Relaxed structures from a DFT study of the gas-phase insertion Si(CH3)4 + SiH2 → CH3SiH2Si(CH3)2CH3

They can include metastable forms and fragments. Learned potentials proposed many of the starting structures.

A free molecule (4 C, 14 H and 2 Si atoms, singlet), relaxed in ωB97X-D3(BJ):
20
pbc="F F F"
C -0.555 2.461 -1.227
H -1.269 3.154 -1.698
H 0.249 2.257 -1.951
H -0.106 2.971 -0.36
Si -1.39 0.862 -0.695
H -2.021 0.215 -1.886
H -2.498 1.177 0.257
Si 0.135 -0.597 0.298
C 0.891 0.236 1.804
H 1.407 1.169 1.527
H 0.12 0.485 2.551
H 1.629 -0.427 2.286
C 1.496 -0.995 -0.936
H 1.089 -1.485 -1.834
H 2.242 -1.672 -0.488
H 2.021 -0.082 -1.259
C -0.725 -2.181 0.82
H -0.011 -2.877 1.291
H -1.528 -1.978 1.546
H -1.175 -2.693 -0.046
